Relaxed structures from a DFT study of these cases:
- the reaction Si(nPr)(OMe)3 → Si(nPr)(OMe)2* + OMe* (with further changes of bonds; Si(nPr)(OMe)3 = trimethoxy(propyl)silane) on amorphous HfO2 with 6.7 OH per nm²
- the reaction O-H* + Si(nPr)(OMe)3 → O-Si(nPr)(OMe)2* + MeOH (Si(nPr)(OMe)3 = trimethoxy(propyl)silane) on amorphous HfO2 with 6.7 OH per nm²
- trimethoxy(propyl)silane adsorbed on amorphous HfO2 with 6.7 OH per nm²

They can include metastable forms and reference structures, such as a clean host or a free molecule. Learned potentials proposed many of the starting structures, and made any amorphous part.

A slab (C6H30Hf28O66Si), relaxed in r2SCAN+rVV10 with the first 49 atoms held:
131
Lattice="11.0452 0 0 -0.3012 10.8186 0 0 0 35" pbc="T T F"
H 3.936 6.808 6
O 4.146 7.474 6.655
H 0.503 1.544 7.021
H 2.618 3.776 7.006
O 1.034 0.885 7.479
O 1.971 3.436 7.627
H 6.892 8.544 7.691
O 1.544 9.102 7.87
O 9.528 8.735 8.066
Hf 3.057 7.979 8.209
H 4.377 10.627 8.22
O 2.018 6.307 8.3
O 4.565 9.685 8.312
O 6.901 8.256 8.61
Hf -0.088 9.996 8.558
O 10.165 4.413 8.75
Hf 2.333 1.742 8.914
O 4.261 1.958 8.916
Hf 1.026 4.792 8.981
H 6.879 6.044 8.958
O 9.872 0.572 9.287
O 6.962 5.309 9.578
O 7.57 2.533 9.751
Hf 8.725 8.243 9.782
O 1.72 0.124 9.932
Hf 5.617 9.168 10.042
O 1.548 3.061 10.13
Hf 8.717 4.309 10.109
O 3.958 7.954 10.117
Hf 5.618 2.347 10.356
O 9.403 6.454 10.39
O 10.53 9.066 10.431
O 5.564 0.263 10.567
Hf 8.797 1.012 10.78
O 7.66 9.826 10.836
O 0.983 5.385 10.872
O 5.046 4.194 10.951
O 6.887 7.56 10.973
O 9.74 2.813 11.216
Hf 6.206 5.764 11.69
O 1.466 8.172 11.661
Hf 0.732 10.249 11.7
Hf -0.152 6.857 11.828
Hf 0.517 3.438 11.92
O 7.726 4.499 11.956
O 4.279 2.08 12.061
O 6.846 1.814 12.203
Hf 3.387 7.977 12.179
O 5.192 9.052 12.168
O 9.964 0.163 12.249
O 0.984 1.48 12.34
O 4.173 6.111 12.33
O 2.797 10.161 12.541
Hf 5.176 0.302 12.642
O 10.297 5.037 12.59
Hf 4.021 4.003 12.756
O 9.396 8.087 12.793
Hf 7.372 8.719 12.764
O 2.086 3.868 13.169
O 6.721 6.892 13.468
O 6.682 10.467 13.545
Hf 7.475 3.113 13.609
O 5.762 4.225 13.612
O 0.452 9.891 13.72
O 0.389 6.865 13.92
Hf 10.78 1.06 13.978
O -0.081 3.155 14.233
O 3.013 8.106 14.248
O 8.852 1.719 14.255
O 4.373 0.217 14.503
Hf 10.222 5.151 14.574
Hf 10.148 8.577 14.743
Hf 2.24 10.079 14.741
O 8.273 4.7 14.785
H 5.798 4.821 14.937
O 7.94 8.754 14.861
O 3.199 5.194 15.029
O 1.55 1.225 15.08
O 6.557 1.872 15.131
Hf 7.935 0.15 15.237
Hf 1.857 3.324 15.17
O 3.883 2.856 15.355
Hf 7.404 6.676 15.363
Hf 1.928 6.798 15.384
O 9.655 10.499 15.352
O 9.445 6.822 15.624
O 0.736 5.049 15.827
O 5.89 5.259 15.857
O 0.977 8.606 15.872
Hf 4.922 1.292 16.102
O 6.084 10.554 16.616
O 3.105 10.622 16.691
H 9.654 3.023 16.806
H 7.876 3.136 16.765
Hf 4.181 4.644 16.81
H 5.939 9.609 16.81
O 6.565 7.607 16.935
O 8.628 1.272 17.243
O 2.961 6.446 17.179
C 8.726 2.713 17.293
O 2.323 3.599 17.269
H 0.563 0.757 17.442
H 5.993 7.079 17.514
H 2.557 10.55 17.475
O 5.041 2.77 17.637
H 1.658 4.2 17.628
H 8.16 9.083 17.628
H 9.899 9.36 17.698
H 3.179 6.906 17.993
H 8.735 3.052 18.331
C 8.964 9.472 18.262
C 0.676 0.813 18.53
H 5.528 2.75 18.463
O 4.924 5.521 18.49
Si 9.079 0.452 18.626
H 8.608 6.727 18.559
H 10.327 7.093 18.661
H 1.37 1.621 18.762
H 0.786 10.68 18.888
H 5.644 5.157 19.008
O 10.481 1.08 19.186
C 9.379 7.156 19.203
C 9.037 8.606 19.529
O 7.947 0.862 19.725
H 8.074 8.645 20.05
H 9.458 6.548 20.106
H 9.782 9.012 20.224
C 8.139 0.84 21.134
H 9.12 1.236 21.404
H 7.742 10.641 21.523
H 7.366 1.46 21.589

A slab (C6H30Hf28O66Si), relaxed in r2SCAN+rVV10 with the first 49 atoms held:
131
Lattice="11.0452 0 0 -0.3012 10.8186 0 0 0 35" pbc="T T F"
H 3.936 6.808 6
O 4.146 7.474 6.655
H 0.503 1.544 7.021
H 2.618 3.776 7.006
O 1.034 0.885 7.479
O 1.971 3.436 7.627
H 6.892 8.544 7.691
O 1.544 9.102 7.87
O 9.528 8.735 8.066
Hf 3.057 7.979 8.209
H 4.377 10.627 8.22
O 2.018 6.307 8.3
O 4.565 9.685 8.312
O 6.901 8.256 8.61
Hf -0.088 9.996 8.558
O 10.165 4.413 8.75
Hf 2.333 1.742 8.914
O 4.261 1.958 8.916
Hf 1.026 4.792 8.981
H 6.879 6.044 8.958
O 9.872 0.572 9.287
O 6.962 5.309 9.578
O 7.57 2.533 9.751
Hf 8.725 8.243 9.782
O 1.72 0.124 9.932
Hf 5.617 9.168 10.042
O 1.548 3.061 10.13
Hf 8.717 4.309 10.109
O 3.958 7.954 10.117
Hf 5.618 2.347 10.356
O 9.403 6.454 10.39
O 10.53 9.066 10.431
O 5.564 0.263 10.567
Hf 8.797 1.012 10.78
O 7.66 9.826 10.836
O 0.983 5.385 10.872
O 5.046 4.194 10.951
O 6.887 7.56 10.973
O 9.74 2.813 11.216
Hf 6.206 5.764 11.69
O 1.466 8.172 11.661
Hf 0.732 10.249 11.7
Hf -0.152 6.857 11.828
Hf 0.517 3.438 11.92
O 7.726 4.499 11.956
O 4.279 2.08 12.061
O 6.846 1.814 12.203
Hf 3.387 7.977 12.179
O 5.192 9.052 12.168
O 9.958 0.164 12.254
O 0.98 1.479 12.343
O 4.172 6.11 12.33
O 2.793 10.16 12.54
Hf 5.185 0.304 12.644
O 10.296 5.037 12.587
Hf 4.021 4.003 12.756
O 9.395 8.086 12.795
Hf 7.37 8.721 12.767
O 2.084 3.869 13.17
O 6.715 6.896 13.47
Hf 7.474 3.106 13.613
O 5.762 4.224 13.61
O 6.684 10.465 13.563
O 0.447 9.89 13.719
O 0.388 6.865 13.918
Hf 10.774 1.058 13.984
O -0.089 3.156 14.233
O 3.012 8.108 14.248
O 8.846 1.711 14.273
O 4.366 0.213 14.496
Hf 10.22 5.152 14.568
Hf 10.145 8.579 14.741
Hf 2.234 10.08 14.738
O 8.272 4.703 14.779
H 5.798 4.819 14.931
O 7.943 8.749 14.865
O 3.195 5.201 15.024
O 1.549 1.229 15.079
O 6.541 1.874 15.116
Hf 1.849 3.323 15.165
Hf 7.941 0.136 15.266
O 3.877 2.867 15.347
Hf 7.406 6.677 15.364
Hf 1.925 6.801 15.379
O 9.662 10.497 15.365
O 9.447 6.819 15.628
O 0.729 5.049 15.828
O 5.89 5.254 15.854
O 0.975 8.606 15.872
Hf 4.909 1.297 16.084
O 6.053 10.569 16.614
O 3.089 10.63 16.691
H 9.478 3.168 16.767
H 7.703 3.256 16.824
Hf 4.176 4.647 16.799
H 5.965 9.626 16.846
O 6.596 7.573 16.967
O 8.52 1.399 17.219
O 2.958 6.448 17.176
C 8.586 2.831 17.297
O 2.319 3.612 17.262
H 2.489 10.642 17.441
H 6.006 7.038 17.521
O 5.024 2.764 17.638
H 1.661 4.229 17.604
H 10.24 8.882 17.718
H 0.479 0.238 17.929
H 0.307 1.967 17.956
H 3.186 6.916 17.983
O 8.406 9.814 18.01
H 8.847 7.832 18.093
H 8.643 3.154 18.34
C 9.332 8.778 18.321
H 5.496 2.761 18.474
O 4.915 5.514 18.49
Si 8.682 0.499 18.612
C 0.416 1.096 18.609
H 2.555 1.47 18.771
H 5.639 5.151 19.003
H 5.398 0.341 19.265
H 6.147 9.733 19.319
C 1.704 1.231 19.413
H 9.609 8.798 19.379
C 10.225 0.974 19.511
O 7.404 0.75 19.591
C 5.971 10.719 19.752
H 1.914 0.314 19.971
H 10.069 1.904 20.07
H 1.623 2.046 20.138
H 10.396 0.21 20.281
H 5.768 10.621 20.82

A slab (C6H30Hf28O66Si), relaxed in r2SCAN+rVV10 with the first 49 atoms held:
131
Lattice="11.0452 0 0 -0.3012 10.8186 0 0 0 35" pbc="T T F"
H 3.936 6.808 6
O 4.146 7.474 6.655
H 0.503 1.544 7.021
H 2.618 3.776 7.006
O 1.034 0.885 7.479
O 1.971 3.436 7.627
H 6.892 8.544 7.691
O 1.544 9.102 7.87
O 9.528 8.735 8.066
Hf 3.057 7.979 8.209
H 4.377 10.627 8.22
O 2.018 6.307 8.3
O 4.565 9.685 8.312
O 6.901 8.256 8.61
Hf -0.088 9.996 8.558
O 10.165 4.413 8.75
Hf 2.333 1.742 8.914
O 4.261 1.958 8.916
Hf 1.026 4.792 8.981
H 6.879 6.044 8.958
O 9.872 0.572 9.287
O 6.962 5.309 9.578
O 7.57 2.533 9.751
Hf 8.725 8.243 9.782
O 1.72 0.124 9.932
Hf 5.617 9.168 10.042
O 1.548 3.061 10.13
Hf 8.717 4.309 10.109
O 3.958 7.954 10.117
Hf 5.618 2.347 10.356
O 9.403 6.454 10.39
O 10.53 9.066 10.431
O 5.564 0.263 10.567
Hf 8.797 1.012 10.78
O 7.66 9.826 10.836
O 0.983 5.385 10.872
O 5.046 4.194 10.951
O 6.887 7.56 10.973
O 9.74 2.813 11.216
Hf 6.206 5.764 11.69
O 1.466 8.172 11.661
Hf 0.732 10.249 11.7
Hf -0.152 6.857 11.828
Hf 0.517 3.438 11.92
O 7.726 4.499 11.956
O 4.279 2.08 12.061
O 6.846 1.814 12.203
Hf 3.387 7.977 12.179
O 5.192 9.052 12.168
O 9.954 0.181 12.266
O 0.989 1.486 12.343
O 4.18 6.123 12.342
Hf 5.177 0.306 12.643
O 10.276 5.041 12.579
O 2.783 10.19 12.557
Hf 4.035 3.975 12.804
O 9.404 8.113 12.794
Hf 7.382 8.676 12.76
O 2.075 3.964 13.145
O 6.777 6.861 13.487
O 6.717 10.451 13.493
Hf 7.476 3.149 13.588
O 5.796 4.301 13.601
O 0.437 9.916 13.723
O 0.404 6.861 13.897
Hf 10.776 1.073 13.986
O -0.071 3.161 14.19
O 3.011 8.113 14.248
O 8.853 1.756 14.307
O 4.48 0.024 14.544
Hf 10.225 5.152 14.56
Hf 10.149 8.616 14.738
Hf 2.241 10.081 14.748
O 8.275 4.716 14.832
H 5.734 4.925 14.936
O 7.919 8.748 14.894
O 6.495 1.87 14.951
O 3.867 2.83 15.004
O 1.542 1.235 15.07
Hf 1.858 3.336 15.116
O 3.196 5.237 15.073
Hf 7.889 0.167 15.156
Hf 7.448 6.658 15.43
Hf 1.91 6.802 15.361
O 9.604 10.531 15.387
O 9.492 6.844 15.552
O 0.728 5.036 15.822
O 0.976 8.634 15.844
O 5.832 5.351 15.86
Hf 4.87 1.401 15.978
H 5.795 8.721 16.553
O 3.058 10.787 16.684
O 6.541 0.103 16.755
O 6.216 7.893 16.82
Hf 4.166 4.774 16.892
O 2.397 3.54 17.192
O 2.895 6.525 17.206
H 2.708 0.153 17.369
O 5.012 2.841 17.48
H 1.69 4.064 17.59
O 7.747 6.481 17.61
H 6.198 10.396 17.603
H 8.619 9.68 17.676
H 9.509 5.436 17.847
H 10.155 7.715 17.836
H 8.008 4.475 17.959
H 2.963 6.995 18.039
H 0.035 10.042 18.022
H 4.045 9.04 18.081
C 8.479 5.429 18.217
H 5.416 2.952 18.343
Si 7.024 7.947 18.379
C 8.569 9.006 18.543
O 4.817 5.275 18.657
C 9.937 8.341 18.706
O 5.982 9.296 18.821
C 0.006 9.368 18.882
H 0.987 8.888 18.955
C 4.591 9.105 19.028
H 5.423 5.859 19.138
H 8.477 5.545 19.3
H 8.387 9.677 19.392
H 9.921 7.665 19.569
H 4.398 8.199 19.613
H 4.196 9.961 19.582
O 6.64 7.012 19.718
H -0.151 9.966 19.784
C 6.48 7.504 21.039
H 6.355 8.588 21.057
H 5.602 7.035 21.49
H 7.36 7.237 21.632

A slab (C6H30Hf28O66Si), relaxed in r2SCAN+rVV10 with the first 49 atoms held:
131
Lattice="11.0452 0 0 -0.3012 10.8186 0 0 0 35" pbc="T T F"
H 3.936 6.808 6
O 4.146 7.474 6.655
H 0.503 1.544 7.021
H 2.618 3.776 7.006
O 1.034 0.885 7.479
O 1.971 3.436 7.627
H 6.892 8.544 7.691
O 1.544 9.102 7.87
O 9.528 8.735 8.066
Hf 3.057 7.979 8.209
H 4.377 10.627 8.22
O 2.018 6.307 8.3
O 4.565 9.685 8.312
O 6.901 8.256 8.61
Hf -0.088 9.996 8.558
O 10.165 4.413 8.75
Hf 2.333 1.742 8.914
O 4.261 1.958 8.916
Hf 1.026 4.792 8.981
H 6.879 6.044 8.958
O 9.872 0.572 9.287
O 6.962 5.309 9.578
O 7.57 2.533 9.751
Hf 8.725 8.243 9.782
O 1.72 0.124 9.932
Hf 5.617 9.168 10.042
O 1.548 3.061 10.13
Hf 8.717 4.309 10.109
O 3.958 7.954 10.117
Hf 5.618 2.347 10.356
O 9.403 6.454 10.39
O 10.53 9.066 10.431
O 5.564 0.263 10.567
Hf 8.797 1.012 10.78
O 7.66 9.826 10.836
O 0.983 5.385 10.872
O 5.046 4.194 10.951
O 6.887 7.56 10.973
O 9.74 2.813 11.216
Hf 6.206 5.764 11.69
O 1.466 8.172 11.661
Hf 0.732 10.249 11.7
Hf -0.152 6.857 11.828
Hf 0.517 3.438 11.92
O 7.726 4.499 11.956
O 4.279 2.08 12.061
O 6.846 1.814 12.203
Hf 3.387 7.977 12.179
O 5.192 9.052 12.168
O 9.968 0.184 12.262
O 1.003 1.496 12.362
O 4.18 6.135 12.356
Hf 5.152 0.305 12.645
O 10.283 5.045 12.603
O 2.785 10.191 12.57
Hf 7.383 8.694 12.749
Hf 4.039 3.946 12.812
O 9.411 8.111 12.811
O 2.061 4.071 13.146
O 6.779 6.883 13.455
O 6.706 10.466 13.483
Hf 7.451 3.164 13.591
O 5.797 4.351 13.614
O 0.442 9.917 13.733
O 0.407 6.858 13.922
Hf 10.765 1.068 13.997
O -0.053 3.155 14.194
O 3.008 8.103 14.25
O 8.838 1.764 14.306
O 4.476 0.066 14.555
Hf 10.269 5.151 14.591
O 3.835 2.742 14.653
O 8.299 4.727 14.844
Hf 10.157 8.621 14.755
Hf 2.253 10.087 14.761
O 7.9 8.744 14.882
O 6.487 1.909 15.001
H 5.636 5.113 14.996
O 1.527 1.22 15.1
Hf 1.887 3.325 15.072
Hf 7.846 0.181 15.151
O 3.234 5.173 15.249
Hf 7.498 6.666 15.355
Hf 1.931 6.817 15.387
O 9.574 10.528 15.388
O 9.526 6.847 15.62
O 0.786 4.993 15.845
Hf 4.758 1.539 15.94
O 5.788 5.576 15.881
O 0.98 8.635 15.858
O 6.461 0.12 16.73
O 3.089 10.812 16.703
O 2.829 3.173 17.025
Hf 4.156 4.958 17.054
O 5.351 3.154 17.249
H 6.296 3.334 17.209
O 2.945 6.749 17.191
H 5.926 10.114 17.171
O 7.13 7.358 17.263
H 2.733 0.115 17.394
H 7.781 7.894 17.719
H 2.367 2.984 17.846
H 6.166 6.6 18.087
H 2.881 7.141 18.087
O 5.449 5.963 18.456
H 1.448 5.037 18.972
O 3.519 4.943 19.103
C 2.242 4.659 19.627
H 3.841 9.302 19.612
H 2.115 3.575 19.764
O 3.293 7.3 19.788
Si 4.654 6.324 19.917
H 7.544 6.686 20.006
H 2.17 8.96 20.136
C 3.214 8.652 20.226
O 5.696 7.605 20.33
H 2.12 5.126 20.607
H 7.573 8.363 20.583
C 7.044 7.409 20.666
H 3.532 8.75 21.265
H 4.313 4.33 21.395
H 5.932 4.968 21.488
C 4.874 5.265 21.453
H 7.16 7.052 21.698
H 3.464 6.274 22.743
C 4.526 6 22.753
H 5.074 6.946 22.8
H 4.264 4.232 23.982
C 4.821 5.172 23.997
H 5.884 4.921 24.05
H 4.556 5.704 24.913

A slab (C6H30Hf28O66Si), relaxed in r2SCAN+rVV10 with the first 49 atoms held:
131
Lattice="11.0452 0 0 -0.3012 10.8186 0 0 0 35" pbc="T T F"
H 3.936 6.808 6
O 4.146 7.474 6.655
H 0.503 1.544 7.021
H 2.618 3.776 7.006
O 1.034 0.885 7.479
O 1.971 3.436 7.627
H 6.892 8.544 7.691
O 1.544 9.102 7.87
O 9.528 8.735 8.066
Hf 3.057 7.979 8.209
H 4.377 10.627 8.22
O 2.018 6.307 8.3
O 4.565 9.685 8.312
O 6.901 8.256 8.61
Hf -0.088 9.996 8.558
O 10.165 4.413 8.75
Hf 2.333 1.742 8.914
O 4.261 1.958 8.916
Hf 1.026 4.792 8.981
H 6.879 6.044 8.958
O 9.872 0.572 9.287
O 6.962 5.309 9.578
O 7.57 2.533 9.751
Hf 8.725 8.243 9.782
O 1.72 0.124 9.932
Hf 5.617 9.168 10.042
O 1.548 3.061 10.13
Hf 8.717 4.309 10.109
O 3.958 7.954 10.117
Hf 5.618 2.347 10.356
O 9.403 6.454 10.39
O 10.53 9.066 10.431
O 5.564 0.263 10.567
Hf 8.797 1.012 10.78
O 7.66 9.826 10.836
O 0.983 5.385 10.872
O 5.046 4.194 10.951
O 6.887 7.56 10.973
O 9.74 2.813 11.216
Hf 6.206 5.764 11.69
O 1.466 8.172 11.661
Hf 0.732 10.249 11.7
Hf -0.152 6.857 11.828
Hf 0.517 3.438 11.92
O 7.726 4.499 11.956
O 4.279 2.08 12.061
O 6.846 1.814 12.203
Hf 3.387 7.977 12.179
O 5.192 9.052 12.168
O 9.959 0.162 12.254
O 0.98 1.479 12.344
O 4.171 6.11 12.329
O 2.792 10.162 12.54
Hf 5.176 0.302 12.644
O 10.297 5.036 12.587
Hf 4.02 4.004 12.757
O 9.398 8.085 12.796
Hf 7.374 8.718 12.762
O 2.085 3.866 13.171
O 6.718 6.895 13.468
O 6.686 10.466 13.541
Hf 7.473 3.114 13.605
O 5.761 4.228 13.612
O 0.447 9.894 13.723
O 0.394 6.861 13.918
Hf 10.779 1.058 13.985
O -0.083 3.155 14.237
O 3.017 8.103 14.247
O 8.852 1.721 14.257
O 4.38 0.19 14.507
Hf 10.228 5.155 14.57
Hf 10.152 8.581 14.746
Hf 2.237 10.076 14.746
O 8.275 4.713 14.768
H 5.796 4.832 14.934
O 7.942 8.755 14.86
O 3.203 5.185 15.032
O 1.548 1.223 15.086
O 6.545 1.865 15.109
Hf 7.932 0.15 15.231
Hf 1.858 3.322 15.174
O 3.88 2.845 15.353
Hf 7.411 6.68 15.361
Hf 1.936 6.793 15.384
O 9.65 10.499 15.377
O 9.452 6.824 15.623
O 0.739 5.047 15.831
O 5.893 5.266 15.856
O 0.983 8.603 15.865
Hf 4.918 1.289 16.1
H 9.545 3.033 16.497
O 6.095 10.555 16.623
H 7.789 3.232 16.699
O 3.089 10.639 16.699
Hf 4.194 4.633 16.816
H 5.953 9.608 16.811
O 6.608 7.605 16.954
C 8.692 2.819 17.14
O 8.559 1.381 17.235
O 2.975 6.442 17.176
O 2.331 3.592 17.274
H 2.488 10.657 17.448
H 6.046 7.075 17.542
O 5.075 2.762 17.629
H 1.676 4.207 17.625
H 10.447 9.662 17.808
H 3.196 6.905 17.988
H 7.944 9.251 18.001
H 0.124 1.459 18.085
H 8.862 3.249 18.129
H 9.62 7.296 18.063
H 5.689 2.67 18.366
O 4.923 5.508 18.499
C 9.989 9.321 18.744
Si 8.561 0.763 18.779
H 0.162 7.525 18.792
C 8.513 9.753 18.791
C 10.155 7.811 18.863
H 5.597 5.095 19.041
C -0.001 1.789 19.122
H 0.186 2.864 19.169
O 7.146 1.285 19.428
O 9.737 1.524 19.623
H 10.54 9.811 19.553
H 0.739 1.28 19.742
H 8.062 9.384 19.723
H 9.764 7.451 19.819
C 6.863 1.181 20.821
H 5.858 1.569 20.99
H 6.892 0.14 21.152
H 7.577 1.764 21.407

A slab (C6H30Hf28O66Si), relaxed in r2SCAN+rVV10 with the first 49 atoms held:
131
Lattice="11.0452 0 0 -0.3012 10.8186 0 0 0 35" pbc="T T F"
H 3.936 6.808 6
O 4.146 7.474 6.655
H 0.503 1.544 7.021
H 2.618 3.776 7.006
O 1.034 0.885 7.479
O 1.971 3.436 7.627
H 6.892 8.544 7.691
O 1.544 9.102 7.87
O 9.528 8.735 8.066
Hf 3.057 7.979 8.209
H 4.377 10.627 8.22
O 2.018 6.307 8.3
O 4.565 9.685 8.312
O 6.901 8.256 8.61
Hf -0.088 9.996 8.558
O 10.165 4.413 8.75
Hf 2.333 1.742 8.914
O 4.261 1.958 8.916
Hf 1.026 4.792 8.981
H 6.879 6.044 8.958
O 9.872 0.572 9.287
O 6.962 5.309 9.578
O 7.57 2.533 9.751
Hf 8.725 8.243 9.782
O 1.72 0.124 9.932
Hf 5.617 9.168 10.042
O 1.548 3.061 10.13
Hf 8.717 4.309 10.109
O 3.958 7.954 10.117
Hf 5.618 2.347 10.356
O 9.403 6.454 10.39
O 10.53 9.066 10.431
O 5.564 0.263 10.567
Hf 8.797 1.012 10.78
O 7.66 9.826 10.836
O 0.983 5.385 10.872
O 5.046 4.194 10.951
O 6.887 7.56 10.973
O 9.74 2.813 11.216
Hf 6.206 5.764 11.69
O 1.466 8.172 11.661
Hf 0.732 10.249 11.7
Hf -0.152 6.857 11.828
Hf 0.517 3.438 11.92
O 7.726 4.499 11.956
O 4.279 2.08 12.061
O 6.846 1.814 12.203
Hf 3.387 7.977 12.179
O 5.192 9.052 12.168
O 9.971 0.164 12.252
O 0.989 1.484 12.343
O 4.172 6.114 12.33
O 2.801 10.179 12.548
Hf 5.151 0.299 12.634
O 10.304 5.039 12.608
Hf 7.381 8.696 12.747
Hf 4.024 4 12.767
O 9.408 8.095 12.787
O 2.084 3.885 13.165
O 6.733 6.886 13.466
O 6.69 10.461 13.489
Hf 7.486 3.129 13.603
O 5.774 4.242 13.6
O 0.462 9.907 13.727
O 0.399 6.872 13.921
Hf 10.793 1.066 13.987
O 8.861 1.722 14.243
O -0.071 3.154 14.246
O 3.022 8.119 14.247
O 4.433 0.167 14.53
Hf 10.229 5.148 14.599
Hf 10.161 8.597 14.74
O 8.28 4.704 14.783
O 7.941 8.763 14.838
Hf 2.256 10.094 14.761
H 5.796 4.866 14.902
O 3.208 5.214 15.023
Hf 7.915 0.132 15.139
O 1.567 1.227 15.085
O 6.578 1.876 15.107
Hf 1.865 3.333 15.163
O 3.894 2.859 15.264
Hf 7.429 6.679 15.372
Hf 1.933 6.809 15.378
O 9.633 10.521 15.368
O 9.467 6.845 15.604
O 0.76 5.056 15.833
O 5.884 5.309 15.822
O 0.992 8.627 15.868
Hf 4.93 1.355 16.087
O 3.122 10.699 16.714
O 6.216 10.695 16.691
Hf 4.203 4.691 16.801
O 6.681 7.608 16.984
H 6.101 9.769 16.974
H 8.37 1.874 17.161
O 2.944 6.457 17.194
O 2.373 3.58 17.253
H 2.514 10.763 17.455
H 10.08 1.892 17.568
O 5.112 2.849 17.584
H 1.701 4.169 17.619
H 6.084 7.092 17.553
H 8.469 9.788 17.715
O 9.196 4.793 17.943
C 9.074 1.917 18.004
H 3.197 6.955 17.974
H 10.372 6.476 18.061
H 10.11 10.275 18.137
H 5.854 3.006 18.191
H 8.637 6.764 18.305
O 4.992 5.577 18.446
C 9.464 6.086 18.52
C 9.086 10.208 18.512
H 5.78 5.174 18.828
Si 8.791 3.528 18.884
C 8.876 0.746 18.989
H 7.812 0.663 19.231
O 7.207 3.656 19.346
H 9.064 9.486 19.333
H 9.599 6.01 19.603
H 0.365 2.654 19.708
H 9.382 0.992 19.928
H 0.44 4.42 19.903
C -0.001 3.499 20.301
O 9.624 3.571 20.296
C 6.726 3.361 20.665
H 5.65 3.531 20.663
H 6.929 2.321 20.928
H 0.328 3.371 21.331
H 7.2 4.013 21.398

A slab (C5H26Hf28O65Si), relaxed in r2SCAN+rVV10 with the first 49 atoms held:
125
Lattice="11.0452 0 0 -0.3012 10.8186 0 0 0 35" pbc="T T F"
H 3.936 6.808 6
O 4.146 7.474 6.655
H 0.503 1.544 7.021
H 2.618 3.776 7.006
O 1.034 0.885 7.479
O 1.971 3.436 7.627
H 6.892 8.544 7.691
O 1.544 9.102 7.87
O 9.528 8.735 8.066
Hf 3.057 7.979 8.209
H 4.377 10.627 8.22
O 2.018 6.307 8.3
O 4.565 9.685 8.312
O 6.901 8.256 8.61
Hf -0.088 9.996 8.558
O 10.165 4.413 8.75
Hf 2.333 1.742 8.914
O 4.261 1.958 8.916
Hf 1.026 4.792 8.981
H 6.879 6.044 8.958
O 9.872 0.572 9.287
O 6.962 5.309 9.578
O 7.57 2.533 9.751
Hf 8.725 8.243 9.782
O 1.72 0.124 9.932
Hf 5.617 9.168 10.042
O 1.548 3.061 10.13
Hf 8.717 4.309 10.109
O 3.958 7.954 10.117
Hf 5.618 2.347 10.356
O 9.403 6.454 10.39
O 10.53 9.066 10.431
O 5.564 0.263 10.567
Hf 8.797 1.012 10.78
O 7.66 9.826 10.836
O 0.983 5.385 10.872
O 5.046 4.194 10.951
O 6.887 7.56 10.973
O 9.74 2.813 11.216
Hf 6.206 5.764 11.69
O 1.466 8.172 11.661
Hf 0.732 10.249 11.7
Hf -0.152 6.857 11.828
Hf 0.517 3.438 11.92
O 7.726 4.499 11.956
O 4.279 2.08 12.061
O 6.846 1.814 12.203
Hf 3.387 7.977 12.179
O 5.192 9.052 12.168
O 9.958 0.163 12.262
O 0.981 1.478 12.339
O 4.174 6.113 12.331
O 2.796 10.178 12.549
Hf 5.151 0.299 12.637
O 10.297 5.038 12.595
Hf 7.386 8.7 12.742
Hf 4.027 4.001 12.772
O 9.409 8.091 12.792
O 2.087 3.881 13.159
O 6.738 6.886 13.464
O 6.691 10.46 13.487
Hf 7.482 3.125 13.607
O 5.777 4.25 13.609
O 0.453 9.904 13.729
O 0.392 6.869 13.919
Hf 10.79 1.062 13.99
O -0.071 3.154 14.227
O 3.019 8.11 14.242
O 8.862 1.728 14.26
O 4.433 0.155 14.531
Hf 10.229 5.152 14.58
O 8.284 4.699 14.807
Hf 10.162 8.597 14.753
O 7.945 8.764 14.832
Hf 2.254 10.09 14.762
H 5.793 4.886 14.911
O 3.207 5.2 15.019
Hf 7.913 0.132 15.139
O 1.57 1.224 15.071
O 6.57 1.871 15.095
Hf 1.864 3.325 15.158
O 3.896 2.854 15.269
Hf 7.426 6.7 15.368
Hf 1.931 6.803 15.373
O 9.629 10.52 15.393
O 9.464 6.839 15.623
O 0.749 5.046 15.822
O 5.876 5.329 15.834
O 0.995 8.618 15.861
Hf 4.932 1.34 16.095
O 3.122 10.684 16.708
O 6.249 10.706 16.706
Hf 4.194 4.668 16.797
O 6.648 7.661 16.95
H 6.149 9.778 16.991
O 2.369 3.579 17.241
O 2.959 6.457 17.17
H 7.692 3.884 17.292
H 6.033 7.166 17.508
H 2.533 10.732 17.466
O 5.079 2.823 17.575
H 1.7 4.143 17.647
H 3.143 6.943 17.977
H 5.736 2.954 18.285
C 8.05 4.049 18.314
H 8.488 5.052 18.376
H 8.83 3.32 18.542
O 4.992 5.496 18.477
O 6.988 3.881 19.252
H 5.672 8.824 19.305
H 7.506 7.038 19.415
Si 5.979 5.134 19.691
H 4.418 7.711 19.856
C 5.203 8.393 20.193
C 7.003 6.576 20.273
H 4.729 9.202 20.752
O 5.075 4.51 20.902
H 7.802 6.17 20.906
C 6.232 7.659 21.046
H 6.944 8.387 21.447
H 6.383 3.197 21.849
H 5.729 7.21 21.909
C 5.652 3.978 22.083
H 4.854 3.544 22.684
H 6.147 4.758 22.672
